Relaxed surfaces of V3C2Ge2 (R-3m)

Miller indices refer to the conventional cell with roughly a = 3.0 Å, c = 32.3 Å. A slab's termination, or an adsorbate's site, needn't be the most stable one. Unless it was free, the lattice is the bulk crystal's, which may come from another functional.

A (0001) slab with CO added as an adsorbate (7 C, 6 Ge, 1 O and 9 V atoms), relaxed in r2SCAN with the first 12 atoms held:
23
Lattice="0 5.1612 0 -4.4697 2.5806 0 0 0 23.0215" pbc="T T F"
Ge 0 0 5.819
Ge -1.49 2.581 5.819
Ge -2.98 5.161 5.819
V -2.98 1.72 8.019
V 0 1.72 8.019
V -1.49 4.301 8.019
C -1.49 0.86 9.031
C -2.98 3.441 9.031
C 0 3.441 9.031
V 0 0 10.261
V -1.49 2.581 10.261
V -2.98 5.161 10.261
C -2.98 1.72 11.473
C 0 1.72 11.483
C -1.49 4.301 11.483
V -1.504 0.868 12.506
V -2.98 3.424 12.506
V -4.455 6.03 12.506
Ge -0.087 0.05 14.572
Ge -1.403 2.631 14.572
Ge -2.98 5.06 14.572
C -2.98 1.72 16.032
O -2.98 1.72 17.193

A (0001) slab with CO added as an adsorbate (7 C, 6 Ge, 1 O and 9 V atoms), relaxed in r2SCAN with the first 12 atoms held:
23
Lattice="0 5.1612 0 -4.4697 2.5806 0 0 0 23.0215" pbc="T T F"
Ge 0 0 5.819
Ge -1.49 2.581 5.819
Ge -2.98 5.161 5.819
V -2.98 1.72 8.019
V 0 1.72 8.019
V -1.49 4.301 8.019
C -1.49 0.86 9.031
C -2.98 3.441 9.031
C 0 3.441 9.031
V 0 0 10.261
V -1.49 2.581 10.261
V -2.98 5.161 10.261
C -2.981 1.721 11.479
C 0 1.719 11.479
C -1.489 4.301 11.479
V -1.493 0.862 12.503
V -2.977 3.442 12.503
V 0 3.438 12.503
Ge 0 0 14.342
Ge -1.49 2.581 14.661
Ge -2.98 5.161 14.661
C 0 0 16.275
O 0 0 17.415

A (0001) slab (6 C, 6 Ge and 9 V atoms), relaxed in HSE06+D4 with the first 12 atoms held:
21
Lattice="0 5.1612 0 -4.4697 2.5806 0 0 0 23.0215" pbc="T T F"
Ge 0 0 5.819
Ge -1.49 2.581 5.819
Ge -2.98 5.161 5.819
V -2.98 1.72 8.019
V 0 1.72 8.019
V -1.49 4.301 8.019
C -1.49 0.86 9.031
C -2.98 3.441 9.031
C 0 3.441 9.031
V 0 0 10.261
V -1.49 2.581 10.261
V -2.98 5.161 10.261
C -2.98 1.72 11.466
C 0 1.72 11.466
C -1.49 4.301 11.466
V -1.49 0.86 12.444
V -2.98 3.441 12.444
V 0 3.441 12.444
Ge 0 0 14.639
Ge -1.49 2.581 14.639
Ge -2.98 5.161 14.639

A (0001) slab with CO added as an adsorbate (7 C, 6 Ge, 1 O and 9 V atoms), relaxed in HSE06+D4 with the first 12 atoms held:
23
Lattice="0 5.1612 0 -4.4697 2.5806 0 0 0 23.0215" pbc="T T F"
Ge 0 0 5.819
Ge -1.49 2.581 5.819
Ge -2.98 5.161 5.819
V -2.98 1.72 8.019
V 0 1.72 8.019
V -1.49 4.301 8.019
C -1.49 0.86 9.031
C -2.98 3.441 9.031
C 0 3.441 9.031
V 0 0 10.261
V -1.49 2.581 10.261
V -2.98 5.161 10.261
C -2.98 1.72 11.445
C 0 1.72 11.449
C -1.49 4.301 11.449
V -1.502 0.867 12.439
V -2.98 3.426 12.439
V -4.457 6.029 12.439
Ge -0.085 0.049 14.489
Ge -1.405 2.63 14.489
Ge -2.98 5.063 14.489
C -2.98 1.72 15.954
O -2.98 1.72 17.106
